Relaxed structures from a DFT study of these cases:
- the step along [1-10] on the (110) surface of RuAl (Pm-3m); unreconstructed, one layer high
- the step along [1-11] on the (110) surface of RuAl (Pm-3m); unreconstructed, one layer high
- the step along [001] on the (110) surface of RuAl (Pm-3m); unreconstructed, one layer high

They can include metastable forms, forms that only their symmetry keeps from distorting, and reference structures, such as a clean host or a free molecule. Many lattices were held, and may come from another functional.

A slab (17 Al and 18 Ru atoms), relaxed in PBEsol:
35
Lattice="4.211 0 0 2.1055 6.3164 0 0 0 28.9" pbc="T T F"
Ru 4.211 1.513 6.342
Al 2.105 2.94 6.51
Ru 4.211 4.176 7.056
Al 2.105 5.547 7.518
Ru 2.105 0.711 7.745
Al 4.211 2.137 8.641
Ru 2.105 3.506 9.03
Al 4.211 4.932 9.495
Ru 2.105 6.298 9.967
Al 2.105 1.378 10.434
Ru 4.211 2.807 11.007
Al 2.105 4.219 11.492
Ru 4.211 5.628 11.967
Al 4.211 0.69 12.459
Ru 2.105 2.105 12.953
Al 4.211 3.522 13.469
Ru 2.105 4.914 13.967
Al 2.105 0 14.45
Ru 4.211 1.403 14.933
Al 2.105 2.795 15.431
Ru 4.211 4.212 15.947
Al 2.105 5.626 16.441
Ru 2.105 0.688 16.933
Al 4.211 2.098 17.408
Ru 2.105 3.51 17.893
Al 4.211 4.938 18.466
Ru 4.211 0.019 18.933
Al 2.105 1.384 19.405
Ru 4.211 2.811 19.87
Al 2.105 4.179 20.259
Ru 4.211 5.606 21.155
Al 4.211 0.769 21.382
Ru 2.105 2.141 21.844
Al 4.211 3.376 22.39
Ru 2.105 4.803 22.558

A slab (4 Al and 4 Ru atoms), relaxed in PBEsol:
8
Lattice="2.9776 0 0 0 4.211 0 0 0 18.3" pbc="T T F"
Ru 0 0 6.025
Al 1.489 2.105 6.001
Al 1.489 0 8.11
Ru 0 2.105 8.107
Ru 0 0 10.193
Al 1.489 2.105 10.19
Al 1.489 0 12.299
Ru 0 2.105 12.275

A slab (5 Al and 5 Ru atoms), relaxed in PBEsol:
10
Lattice="2.9776 0 0 0 4.211 0 0 0 20.4" pbc="T T F"
Ru 0 0 6.023
Al 1.489 2.105 6.003
Al 1.489 0 8.104
Ru 0 2.105 8.11
Ru 0 0 10.2
Al 1.489 2.105 10.2
Al 1.489 0 12.296
Ru 0 2.105 12.29
Ru 0 0 14.377
Al 1.489 2.105 14.397

A slab (6 Al and 6 Ru atoms), relaxed in PBEsol:
12
Lattice="2.9776 0 0 0 4.211 0 0 0 22.5" pbc="T T F"
Ru 0 0 6.018
Al 1.489 2.105 5.998
Al 1.489 0 8.101
Ru 0 2.105 8.102
Ru 0 0 10.198
Al 1.489 2.105 10.193
Al 1.489 0 12.307
Ru 0 2.105 12.302
Ru 0 0 14.398
Al 1.489 2.105 14.399
Al 1.489 0 16.502
Ru 0 2.105 16.482

A slab (7 Al and 7 Ru atoms), relaxed in PBEsol:
14
Lattice="2.9776 0 0 0 4.211 0 0 0 24.6" pbc="T T F"
Ru 0 0 6.014
Al 1.489 2.105 5.997
Al 1.489 0 8.095
Ru 0 2.105 8.1
Ru 0 0 10.19
Al 1.489 2.105 10.193
Al 1.489 0 12.3
Ru 0 2.105 12.3
Ru 0 0 14.41
Al 1.489 2.105 14.407
Al 1.489 0 16.505
Ru 0 2.105 16.5
Ru 0 0 18.586
Al 1.489 2.105 18.603

A slab (8 Al and 8 Ru atoms), relaxed in PBEsol:
16
Lattice="2.9776 0 0 0 4.211 0 0 0 26.7" pbc="T T F"
Ru 0 0 6.013
Al 1.489 2.105 5.991
Al 1.489 0 8.099
Ru 0 2.105 8.094
Ru 0 0 10.193
Al 1.489 2.105 10.185
Al 1.489 0 12.304
Ru 0 2.105 12.289
Ru 0 0 14.411
Al 1.489 2.105 14.396
Al 1.489 0 16.515
Ru 0 2.105 16.507
Ru 0 0 18.606
Al 1.489 2.105 18.601
Al 1.489 0 20.709
Ru 0 2.105 20.687

A slab (9 Al and 9 Ru atoms), relaxed in PBEsol:
18
Lattice="2.9776 0 0 0 4.211 0 0 0 28.8" pbc="T T F"
Ru 0 0 6.011
Al 1.489 2.105 5.99
Al 1.489 0 8.094
Ru 0 2.105 8.094
Ru 0 0 10.188
Al 1.489 2.105 10.187
Al 1.489 0 12.296
Ru 0 2.105 12.292
Ru 0 0 14.4
Al 1.489 2.105 14.4
Al 1.489 0 16.504
Ru 0 2.105 16.508
Ru 0 0 18.612
Al 1.489 2.105 18.613
Al 1.489 0 20.706
Ru 0 2.105 20.706
Ru 0 0 22.789
Al 1.489 2.105 22.81

A slab (10 Al and 10 Ru atoms), relaxed in PBEsol:
20
Lattice="2.9776 0 0 0 4.211 0 0 0 30.9" pbc="T T F"
Ru 0 0 6.006
Al 1.489 2.105 5.986
Al 1.489 0 8.089
Ru 0 2.105 8.09
Ru 0 0 10.183
Al 1.489 2.105 10.182
Al 1.489 0 12.296
Ru 0 2.105 12.286
Ru 0 0 14.4
Al 1.489 2.105 14.392
Al 1.489 0 16.508
Ru 0 2.105 16.5
Ru 0 0 18.614
Al 1.489 2.105 18.604
Al 1.489 0 20.718
Ru 0 2.105 20.717
Ru 0 0 22.81
Al 1.489 2.105 22.811
Al 1.489 0 24.914
Ru 0 2.105 24.894

A slab (11 Al and 11 Ru atoms), relaxed in PBEsol:
22
Lattice="2.9776 0 0 0 4.211 0 0 0 33.1" pbc="T T F"
Al 1.489 2.105 6.034
Ru 0 0 6.054
Al 1.489 0 8.137
Ru 0 2.105 8.138
Ru 0 0 10.231
Al 1.489 2.105 10.23
Al 1.489 0 12.341
Ru 0 2.105 12.335
Ru 0 0 14.446
Al 1.489 2.105 14.444
Al 1.489 0 16.55
Ru 0 2.105 16.55
Ru 0 0 18.654
Al 1.489 2.105 18.656
Al 1.489 0 20.759
Ru 0 2.105 20.765
Ru 0 0 22.869
Al 1.489 2.105 22.87
Al 1.489 0 24.963
Ru 0 2.105 24.962
Ru 0 0 27.046
Al 1.489 2.105 27.066

A slab (12 Al and 12 Ru atoms), relaxed in PBEsol:
24
Lattice="2.9776 0 0 0 4.211 0 0 0 35.2" pbc="T T F"
Al 1.489 2.105 6.033
Ru 0 0 6.052
Al 1.489 0 8.136
Ru 0 2.105 8.136
Ru 0 0 10.229
Al 1.489 2.105 10.228
Al 1.489 0 12.339
Ru 0 2.105 12.332
Ru 0 0 14.444
Al 1.489 2.105 14.439
Ru 0 2.105 16.545
Al 1.489 0 16.551
Al 1.489 2.105 18.649
Ru 0 0 18.655
Al 1.489 0 20.761
Ru 0 2.105 20.756
Ru 0 0 22.868
Al 1.489 2.105 22.861
Al 1.489 0 24.972
Ru 0 2.105 24.971
Ru 0 0 27.064
Al 1.489 2.105 27.064
Ru 0 2.105 29.148
Al 1.489 0 29.167

A slab (12 Al and 13 Ru atoms), relaxed in PBEsol:
25
Lattice="4.211 0 0 2.1055 6.3164 0 0 0 23.9" pbc="T T F"
Ru 2.105 2.201 6.317
Al 4.211 3.626 6.493
Ru 2.105 4.862 7.032
Al 4.211 6.237 7.492
Ru 4.211 1.401 7.726
Al 2.105 2.828 8.619
Ru 4.211 4.199 9.009
Al 2.105 5.625 9.476
Ru 2.105 0.671 9.936
Al 4.211 2.062 10.406
Ru 2.105 3.503 10.991
Al 4.211 4.927 11.477
Ru 0 0 11.95
Al 2.105 1.39 12.423
Ru 4.211 2.813 12.909
Al 2.105 4.254 13.494
Ru 4.211 5.645 13.964
Al 4.211 0.692 14.424
Ru 2.105 2.117 14.891
Al 4.211 3.489 15.281
Ru 2.105 4.916 16.174
Al 2.105 0.079 16.408
Ru 4.211 1.454 16.868
Al 2.105 2.69 17.407
Ru 4.211 4.115 17.583

A slab (18 Al and 17 Ru atoms), relaxed in PBEsol:
35
Lattice="4.211 0 0 2.1055 6.3164 0 0 0 28.9" pbc="T T F"
Al 2.105 1.459 6.166
Ru 4.211 2.839 6.561
Al 2.105 4.204 7.018
Ru 4.211 5.6 7.454
Al 4.211 0.711 7.989
Ru 2.105 2.102 8.547
Al 4.211 3.503 9.014
Ru 2.105 4.926 9.474
Al 4.211 6.304 9.963
Ru 4.211 1.39 10.475
Al 2.105 2.819 10.986
Ru 4.211 4.218 11.471
Al 2.105 5.61 11.964
Ru 2.105 0.705 12.461
Al 4.211 2.108 12.952
Ru 2.105 3.508 13.463
Al 4.211 4.917 13.95
Ru 0 0 14.45
Al 2.105 1.399 14.95
Ru 4.211 2.809 15.437
Al 2.105 4.209 15.948
Ru 4.211 5.611 16.439
Al 4.211 0.707 16.936
Ru 2.105 2.098 17.429
Al 4.211 3.498 17.914
Ru 2.105 4.926 18.425
Al 2.105 0.013 18.937
Ru 4.211 1.39 19.426
Al 2.105 2.813 19.886
Ru 4.211 4.214 20.353
Al 2.105 5.605 20.911
Ru 2.105 0.716 21.446
Al 4.211 2.112 21.882
Ru 2.105 3.477 22.339
Al 4.211 4.858 22.734

A slab (13 Al and 12 Ru atoms), relaxed in PBEsol:
25
Lattice="4.211 0 0 2.1055 6.3164 0 0 0 23.9" pbc="T T F"
Al 4.211 2.162 6.153
Ru 2.105 3.542 6.549
Al 4.211 4.911 7.003
Ru 2.105 6.304 7.443
Al 2.105 1.411 7.971
Ru 4.211 2.806 8.536
Al 2.105 4.208 8.999
Ru 4.211 5.626 9.463
Al 4.211 0.687 9.947
Ru 2.105 2.095 10.458
Al 4.211 3.516 10.975
Ru 2.105 4.919 11.46
Al 2.105 0 11.95
Ru 4.211 1.398 12.44
Al 2.105 2.801 12.925
Ru 4.211 4.222 13.442
Al 2.105 5.629 13.953
Ru 2.105 0.691 14.437
Al 4.211 2.108 14.901
Ru 2.105 3.51 15.364
Al 4.211 4.905 15.929
Ru 4.211 0.013 16.457
Al 2.105 1.406 16.897
Ru 4.211 2.774 17.351
Al 2.105 4.155 17.747

A slab (25 Al and 26 Ru atoms), relaxed in PBEsol:
51
Lattice="4.211 0 0 2.1055 9.1776 0 0 0 29.1" pbc="T T F"
Ru 4.211 0.633 6.348
Al 2.105 2.112 6.346
Ru 4.211 3.38 6.752
Al 2.105 4.838 7.049
Ru 4.211 6.237 7.377
Al 2.105 7.629 7.722
Ru 2.105 0.005 7.768
Al 4.211 1.513 8.552
Ru 2.105 2.92 8.787
Al 4.211 4.362 9.121
Ru 2.105 5.782 9.445
Al 4.211 7.257 9.732
Ru 2.105 8.674 10.082
Al 2.105 0.935 10.393
Ru 4.211 2.413 10.831
Al 2.105 3.875 11.156
Ru 4.211 5.328 11.482
Al 2.105 6.769 11.819
Ru 4.211 8.219 12.139
Al 4.211 0.463 12.496
Ru 2.105 1.928 12.826
Al 4.211 3.387 13.193
Ru 2.105 4.837 13.532
Al 4.211 6.295 13.87
Ru 2.105 7.73 14.213
Al 2.105 0 14.55
Ru 4.211 1.448 14.887
Al 2.105 2.883 15.23
Ru 4.211 4.341 15.568
Al 2.105 5.791 15.907
Ru 4.211 7.249 16.274
Al 2.105 8.714 16.604
Ru 2.105 0.958 16.961
Al 4.211 2.409 17.281
Ru 2.105 3.849 17.618
Al 4.211 5.302 17.944
Ru 2.105 6.765 18.269
Al 4.211 8.243 18.707
Ru 4.211 0.504 19.018
Al 2.105 1.921 19.368
Ru 4.211 3.396 19.655
Al 2.105 4.816 19.979
Ru 4.211 6.257 20.313
Al 2.105 7.664 20.548
Ru 4.211 9.173 21.332
Al 4.211 1.548 21.378
Ru 2.105 2.941 21.723
Al 4.211 4.339 22.051
Ru 2.105 5.798 22.348
Al 4.211 7.066 22.754
Ru 2.105 8.544 22.752

A slab (18 Al and 19 Ru atoms), relaxed in PBEsol:
37
Lattice="4.211 0 0 2.1055 9.1776 0 0 0 24.3" pbc="T T F"
Ru 2.105 1.597 6.324
Al 4.211 3.073 6.33
Ru 2.105 4.347 6.745
Al 4.211 5.804 7.042
Ru 2.105 7.202 7.375
Al 4.211 8.6 7.713
Ru 4.211 0.972 7.763
Al 2.105 2.472 8.531
Ru 4.211 3.882 8.773
Al 2.105 5.33 9.116
Ru 4.211 6.746 9.439
Al 2.105 8.226 9.733
Ru 2.105 0.46 10.069
Al 4.211 1.888 10.384
Ru 2.105 3.377 10.807
Al 4.211 4.831 11.137
Ru 2.105 6.3 11.488
Al 4.211 7.75 11.817
Ru 0 0 12.15
Al 2.105 1.428 12.483
Ru 4.211 2.878 12.812
Al 2.105 4.347 13.163
Ru 4.211 5.801 13.493
Al 2.105 7.289 13.916
Ru 4.211 8.718 14.231
Al 4.211 0.952 14.567
Ru 2.105 2.432 14.861
Al 4.211 3.848 15.184
Ru 2.105 5.295 15.527
Al 4.211 6.706 15.769
Ru 2.105 8.205 16.537
Al 2.105 0.578 16.587
Ru 4.211 1.975 16.925
Al 2.105 3.374 17.258
Ru 4.211 4.83 17.555
Al 2.105 6.104 17.97
Ru 4.211 7.581 17.976

A slab (26 Al and 25 Ru atoms), relaxed in PBEsol:
51
Lattice="4.211 0 0 2.1055 9.1776 0 0 0 29.1" pbc="T T F"
Al 2.105 0.583 6.17
Ru 4.211 1.994 6.412
Al 2.105 3.421 6.744
Ru 4.211 4.855 7.072
Al 2.105 6.268 7.366
Ru 4.211 7.714 7.668
Al 4.211 0.012 8.042
Ru 2.105 1.469 8.467
Al 4.211 2.918 8.769
Ru 2.105 4.364 9.117
Al 4.211 5.805 9.439
Ru 2.105 7.258 9.75
Al 4.211 8.685 10.087
Ru 4.211 0.959 10.443
Al 2.105 2.425 10.814
Ru 4.211 3.878 11.14
Al 2.105 5.333 11.48
Ru 4.211 6.776 11.811
Al 2.105 8.208 12.153
Ru 2.105 0.485 12.497
Al 4.211 1.931 12.836
Ru 2.105 3.385 13.185
Al 4.211 4.842 13.522
Ru 2.105 6.282 13.873
Al 4.211 7.731 14.206
Ru 0 0 14.55
Al 2.105 1.446 14.894
Ru 4.211 2.896 15.227
Al 2.105 4.336 15.578
Ru 4.211 5.793 15.915
Al 2.105 7.247 16.264
Ru 4.211 8.693 16.603
Al 4.211 0.97 16.947
Ru 2.105 2.402 17.289
Al 4.211 3.844 17.62
Ru 2.105 5.3 17.96
Al 4.211 6.753 18.286
Ru 2.105 8.219 18.657
Al 2.105 0.493 19.013
Ru 4.211 1.92 19.35
Al 2.105 3.373 19.661
Ru 4.211 4.814 19.983
Al 2.105 6.26 20.331
Ru 4.211 7.709 20.633
Al 2.105 9.166 21.058
Ru 2.105 1.464 21.432
Al 4.211 2.909 21.734
Ru 2.105 4.323 22.028
Al 4.211 5.757 22.356
Ru 2.105 7.183 22.688
Al 4.211 8.595 22.93

A slab (19 Al and 18 Ru atoms), relaxed in PBEsol:
37
Lattice="4.211 0 0 2.1055 9.1776 0 0 0 24.3" pbc="T T F"
Al 4.211 1.534 6.162
Ru 2.105 2.946 6.404
Al 4.211 4.377 6.733
Ru 2.105 5.804 7.064
Al 4.211 7.224 7.359
Ru 2.105 8.669 7.663
Al 2.105 0.966 8.033
Ru 4.211 2.428 8.458
Al 2.105 3.873 8.759
Ru 4.211 5.318 9.109
Al 2.105 6.763 9.429
Ru 4.211 8.213 9.743
Al 4.211 0.467 10.079
Ru 2.105 1.919 10.432
Al 4.211 3.375 10.805
Ru 2.105 4.836 11.131
Al 4.211 6.296 11.474
Ru 2.105 7.739 11.806
Al 2.105 0 12.15
Ru 4.211 1.439 12.494
Al 2.105 2.882 12.826
Ru 4.211 4.342 13.169
Al 2.105 5.803 13.495
Ru 4.211 7.259 13.868
Al 2.105 8.711 14.221
Ru 2.105 0.964 14.557
Al 4.211 2.415 14.871
Ru 2.105 3.859 15.191
Al 4.211 5.304 15.541
Ru 2.105 6.75 15.842
Al 4.211 8.212 16.267
Ru 4.211 0.509 16.637
Al 2.105 1.954 16.941
Ru 4.211 3.373 17.236
Al 2.105 4.801 17.567
Ru 4.211 6.231 17.896
Al 2.105 7.644 18.138

A slab (34 Al and 35 Ru atoms), relaxed in PBEsol:
69
Lattice="4.211 0 0 2.1055 12.0951 0 0 0 29.6" pbc="T T F"
Al 2.105 0.184 6.226
Ru 2.105 10.795 6.328
Ru 4.211 1.481 6.576
Al 2.105 2.964 6.781
Ru 4.211 4.381 7.059
Al 2.105 5.83 7.309
Ru 4.211 7.278 7.548
Al 2.105 8.691 7.812
Ru 4.211 10.264 7.779
Al 2.105 11.808 8.473
Ru 2.105 1.136 8.619
Al 4.211 2.584 8.883
Ru 2.105 4.017 9.138
Al 4.211 5.49 9.369
Ru 2.105 6.939 9.637
Al 4.211 8.434 9.829
Ru 2.105 9.872 10.108
Al 4.211 11.336 10.345
Ru 4.211 0.736 10.696
Al 2.105 2.203 10.945
Ru 4.211 3.668 11.193
Al 2.105 5.129 11.447
Ru 4.211 6.604 11.679
Al 2.105 8.061 11.943
Ru 4.211 9.531 12.176
Al 2.105 10.975 12.462
Ru 2.105 0.357 12.728
Al 4.211 1.836 13.009
Ru 2.105 3.303 13.261
Al 4.211 4.775 13.51
Ru 2.105 6.231 13.763
Al 4.211 7.701 14.006
Ru 2.105 9.156 14.276
Al 4.211 10.624 14.529
Ru 0 0 14.8
Al 2.105 1.471 15.071
Ru 4.211 2.939 15.324
Al 2.105 4.394 15.594
Ru 4.211 5.864 15.837
Al 2.105 7.32 16.09
Ru 4.211 8.792 16.339
Al 2.105 10.259 16.591
Ru 4.211 11.738 16.872
Al 4.211 1.12 17.138
Ru 2.105 2.564 17.424
Al 4.211 4.034 17.657
Ru 2.105 5.492 17.921
Al 4.211 6.966 18.153
Ru 2.105 8.427 18.407
Al 4.211 9.893 18.655
Ru 2.105 11.359 18.904
Al 2.105 0.759 19.255
Ru 4.211 2.223 19.492
Al 2.105 3.661 19.771
Ru 4.211 5.156 19.963
Al 2.105 6.605 20.231
Ru 4.211 8.079 20.462
Al 2.105 9.511 20.717
Ru 4.211 10.959 20.981
Al 4.211 0.287 21.127
Ru 2.105 1.831 21.821
Al 4.211 3.404 21.788
Ru 2.105 4.817 22.052
Al 4.211 6.265 22.291
Ru 2.105 7.714 22.541
Al 4.211 9.131 22.819
Ru 2.105 10.614 23.024
Ru 4.211 1.3 23.272
Al 4.211 11.912 23.374

A slab (24 Al and 25 Ru atoms), relaxed in PBEsol:
49
Lattice="4.211 0 0 2.1055 12.0951 0 0 0 24.4" pbc="T T F"
Al 4.211 2.736 6.219
Ru 2.105 1.261 6.302
Ru 2.105 4.041 6.559
Al 4.211 5.527 6.763
Ru 2.105 6.953 7.047
Al 4.211 8.403 7.294
Ru 2.105 9.85 7.544
Ru 4.211 0.731 7.788
Al 4.211 11.269 7.802
Al 2.105 2.271 8.455
Ru 4.211 3.695 8.607
Al 2.105 5.146 8.86
Ru 4.211 6.582 9.114
Al 2.105 8.061 9.36
Ru 4.211 9.517 9.623
Al 2.105 11.01 9.833
Ru 2.105 0.345 10.1
Al 4.211 1.796 10.341
Ru 2.105 3.296 10.683
Al 4.211 4.761 10.925
Ru 2.105 6.231 11.167
Al 4.211 7.693 11.414
Ru 2.105 9.183 11.677
Al 4.211 10.649 11.943
Ru 0 0 12.2
Al 2.105 1.446 12.457
Ru 4.211 2.912 12.723
Al 2.105 4.402 12.986
Ru 4.211 5.864 13.233
Al 2.105 7.334 13.475
Ru 4.211 8.799 13.717
Al 2.105 10.299 14.059
Ru 4.211 11.75 14.3
Al 4.211 1.085 14.567
Ru 2.105 2.578 14.777
Al 4.211 4.034 15.04
Ru 2.105 5.513 15.286
Al 4.211 6.949 15.54
Ru 2.105 8.401 15.793
Al 4.211 9.824 15.945
Al 2.105 0.826 16.598
Ru 2.105 11.364 16.612
Ru 4.211 2.246 16.856
Al 2.105 3.692 17.106
Ru 4.211 5.142 17.353
Al 2.105 6.568 17.637
Ru 4.211 8.054 17.841
Ru 4.211 10.834 18.098
Al 2.105 9.359 18.181

A slab (35 Al and 34 Ru atoms), relaxed in PBEsol:
69
Lattice="4.211 0 0 2.1055 12.0951 0 0 0 29.6" pbc="T T F"
Al 4.211 10.72 6.144
Ru 4.211 0.055 6.307
Al 2.105 1.499 6.564
Ru 4.211 2.949 6.806
Al 2.105 4.399 7.05
Ru 4.211 5.854 7.31
Al 2.105 7.294 7.522
Ru 4.211 8.762 7.753
Al 2.105 10.263 8.041
Ru 4.211 11.742 8.386
Al 4.211 1.11 8.612
Ru 2.105 2.577 8.879
Al 4.211 4.034 9.117
Ru 2.105 5.487 9.379
Al 4.211 6.953 9.622
Ru 2.105 8.423 9.847
Al 4.211 9.871 10.11
Ru 2.105 11.346 10.389
Al 2.105 0.737 10.68
Ru 4.211 2.206 10.928
Al 2.105 3.668 11.189
Ru 4.211 5.132 11.437
Al 2.105 6.606 11.685
Ru 4.211 8.065 11.936
Al 2.105 9.513 12.194
Ru 4.211 10.987 12.462
Al 4.211 0.36 12.726
Ru 2.105 1.831 12.997
Al 4.211 3.301 13.256
Ru 2.105 4.768 13.506
Al 4.211 6.238 13.76
Ru 2.105 7.694 14.019
Al 4.211 9.158 14.273
Ru 2.105 10.628 14.535
Al 2.105 0 14.8
Ru 4.211 1.467 15.065
Al 2.105 2.937 15.327
Ru 4.211 4.401 15.581
Al 2.105 5.858 15.84
Ru 4.211 7.327 16.094
Al 2.105 8.794 16.344
Ru 4.211 10.264 16.603
Al 2.105 11.735 16.874
Ru 2.105 1.108 17.138
Al 4.211 2.582 17.406
Ru 2.105 4.031 17.664
Al 4.211 5.489 17.915
Ru 2.105 6.963 18.163
Al 4.211 8.427 18.411
Ru 2.105 9.889 18.672
Al 4.211 11.358 18.92
Ru 4.211 0.749 19.211
Al 2.105 2.224 19.49
Ru 4.211 3.672 19.753
Al 2.105 5.142 19.978
Ru 4.211 6.608 20.221
Al 2.105 8.061 20.483
Ru 4.211 9.518 20.721
Al 2.105 10.985 20.988
Ru 2.105 0.353 21.214
Al 4.211 1.833 21.559
Ru 2.105 3.333 21.847
Al 4.211 4.801 22.078
Ru 2.105 6.241 22.29
Al 4.211 7.696 22.55
Ru 2.105 9.146 22.794
Al 4.211 10.596 23.036
Ru 2.105 12.04 23.293
Al 2.105 1.375 23.456

A slab (25 Al and 24 Ru atoms), relaxed in PBEsol:
49
Lattice="4.211 0 0 2.1055 12.0951 0 0 0 24.4" pbc="T T F"
Al 4.211 1.187 6.132
Ru 2.105 2.62 6.293
Al 4.211 4.066 6.551
Ru 2.105 5.512 6.791
Al 4.211 6.964 7.042
Ru 2.105 8.422 7.304
Al 4.211 9.867 7.517
Ru 2.105 11.334 7.746
Al 2.105 0.737 8.033
Ru 4.211 2.216 8.372
Al 2.105 3.677 8.595
Ru 4.211 5.14 8.869
Al 2.105 6.598 9.099
Ru 4.211 8.059 9.37
Al 2.105 9.528 9.611
Ru 4.211 10.996 9.845
Al 4.211 0.35 10.106
Ru 2.105 1.819 10.38
Al 4.211 3.294 10.67
Ru 2.105 4.766 10.913
Al 4.211 6.23 11.171
Ru 2.105 7.701 11.414
Al 4.211 9.179 11.68
Ru 2.105 10.639 11.934
Al 2.105 0 12.2
Ru 4.211 1.456 12.466
Al 2.105 2.917 12.72
Ru 4.211 4.394 12.986
Al 2.105 5.865 13.229
Ru 4.211 7.329 13.487
Al 2.105 8.801 13.73
Ru 4.211 10.276 14.02
Al 2.105 11.745 14.294
Ru 2.105 1.099 14.555
Al 4.211 2.567 14.789
Ru 2.105 4.036 15.03
Al 4.211 5.497 15.301
Ru 2.105 6.955 15.531
Al 4.211 8.418 15.805
Ru 2.105 9.879 16.028
Al 4.211 11.358 16.367
Ru 4.211 0.761 16.654
Al 2.105 2.228 16.883
Ru 4.211 3.673 17.096
Al 2.105 5.131 17.358
Ru 4.211 6.583 17.609
Al 2.105 8.029 17.849
Ru 4.211 9.475 18.107
Al 2.105 10.908 18.268

A slab (42 Al and 43 Ru atoms), relaxed in PBEsol:
85
Lattice="4.211 0 0 2.1055 15.0361 0 0 0 29.5" pbc="T T F"
Al 4.211 14.916 6.183
Ru 2.105 13.447 6.324
Ru 4.211 1.193 6.487
Al 2.105 2.688 6.635
Ru 4.211 4.117 6.876
Al 2.105 5.588 7.056
Ru 4.211 7.041 7.28
Al 2.105 8.506 7.471
Ru 4.211 9.964 7.659
Ru 4.211 12.951 7.806
Al 2.105 11.388 7.877
Al 2.105 14.524 8.438
Ru 2.105 0.922 8.535
Al 4.211 2.379 8.755
Ru 2.105 3.826 8.949
Al 4.211 5.298 9.145
Ru 2.105 6.759 9.358
Al 4.211 8.239 9.544
Ru 2.105 9.699 9.758
Al 4.211 11.197 9.906
Ru 2.105 12.643 10.135
Al 4.211 14.118 10.319
Ru 4.211 0.591 10.623
Al 2.105 2.07 10.821
Ru 4.211 3.542 11.027
Al 2.105 5.009 11.224
Ru 4.211 6.483 11.422
Al 2.105 7.951 11.63
Ru 4.211 9.434 11.815
Al 2.105 10.899 12.029
Ru 4.211 12.381 12.215
Al 2.105 13.835 12.447
Ru 2.105 0.283 12.665
Al 4.211 1.772 12.898
Ru 2.105 3.249 13.101
Al 4.211 4.721 13.309
Ru 2.105 6.192 13.509
Al 4.211 7.67 13.705
Ru 2.105 9.136 13.909
Al 4.211 10.617 14.103
Ru 2.105 12.086 14.322
Al 4.211 13.557 14.531
Ru 0 0 14.75
Al 2.105 1.479 14.969
Ru 4.211 2.95 15.178
Al 2.105 4.419 15.397
Ru 4.211 5.9 15.591
Al 2.105 7.367 15.795
Ru 4.211 8.845 15.991
Al 2.105 10.315 16.191
Ru 4.211 11.787 16.399
Al 2.105 13.264 16.602
Ru 4.211 14.753 16.835
Al 4.211 1.201 17.053
Ru 2.105 2.655 17.285
Al 4.211 4.137 17.471
Ru 2.105 5.602 17.685
Al 4.211 7.085 17.87
Ru 2.105 8.554 18.078
Al 4.211 10.027 18.276
Ru 2.105 11.495 18.473
Al 4.211 12.966 18.679
Ru 2.105 14.445 18.877
Al 2.105 0.918 19.181
Ru 4.211 2.393 19.365
Al 2.105 3.839 19.594
Ru 4.211 5.337 19.742
Al 2.105 6.797 19.956
Ru 4.211 8.277 20.142
Al 2.105 9.739 20.355
Ru 4.211 11.21 20.551
Al 2.105 12.657 20.745
Ru 4.211 14.114 20.965
Al 4.211 0.512 21.062
Al 4.211 3.648 21.623
Ru 2.105 2.085 21.694
Ru 2.105 5.072 21.841
Al 4.211 6.53 22.029
Ru 2.105 7.995 22.22
Al 4.211 9.448 22.444
Ru 2.105 10.92 22.624
Al 4.211 12.348 22.865
Ru 2.105 13.843 23.013
Ru 4.211 1.589 23.176
Al 2.105 0.12 23.317

A slab (30 Al and 31 Ru atoms), relaxed in PBEsol:
61
Lattice="4.211 0 0 2.1055 15.0361 0 0 0 24.5" pbc="T T F"
Al 4.211 2.527 6.186
Ru 2.105 1.061 6.316
Ru 2.105 3.843 6.483
Al 4.211 5.333 6.633
Ru 2.105 6.769 6.865
Al 4.211 8.243 7.05
Ru 2.105 9.71 7.278
Al 4.211 11.177 7.471
Ru 2.105 12.631 7.67
Ru 4.211 0.577 7.822
Al 4.211 14.059 7.886
Al 2.105 2.14 8.435
Ru 4.211 3.571 8.539
Al 2.105 5.03 8.746
Ru 4.211 6.479 8.942
Al 2.105 7.951 9.128
Ru 4.211 9.419 9.347
Al 2.105 10.905 9.546
Ru 4.211 12.365 9.762
Al 2.105 13.865 9.922
Ru 2.105 0.27 10.144
Al 4.211 1.732 10.332
Ru 2.105 3.244 10.625
Al 4.211 4.721 10.818
Ru 2.105 6.196 11.014
Al 4.211 7.66 11.209
Ru 2.105 9.134 11.404
Al 4.211 10.606 11.611
Ru 2.105 12.104 11.83
Al 4.211 13.579 12.04
Ru 0 0 12.25
Al 2.105 1.458 12.46
Ru 4.211 2.932 12.67
Al 2.105 4.43 12.889
Ru 4.211 5.902 13.096
Al 2.105 7.376 13.291
Ru 4.211 8.84 13.486
Al 2.105 10.315 13.682
Ru 4.211 11.792 13.875
Al 2.105 13.304 14.168
Ru 4.211 14.767 14.356
Al 4.211 1.171 14.578
Ru 2.105 2.671 14.738
Al 4.211 4.131 14.954
Ru 2.105 5.617 15.153
Al 4.211 7.085 15.372
Ru 2.105 8.557 15.558
Al 4.211 10.006 15.754
Ru 2.105 11.465 15.961
Al 4.211 12.896 16.065
Al 2.105 0.977 16.614
Ru 2.105 14.459 16.678
Ru 4.211 2.405 16.83
Al 2.105 3.86 17.029
Ru 4.211 5.326 17.222
Al 2.105 6.793 17.45
Ru 4.211 8.267 17.635
Al 2.105 9.703 17.867
Ru 4.211 11.193 18.017
Ru 4.211 13.975 18.184
Al 2.105 12.509 18.314
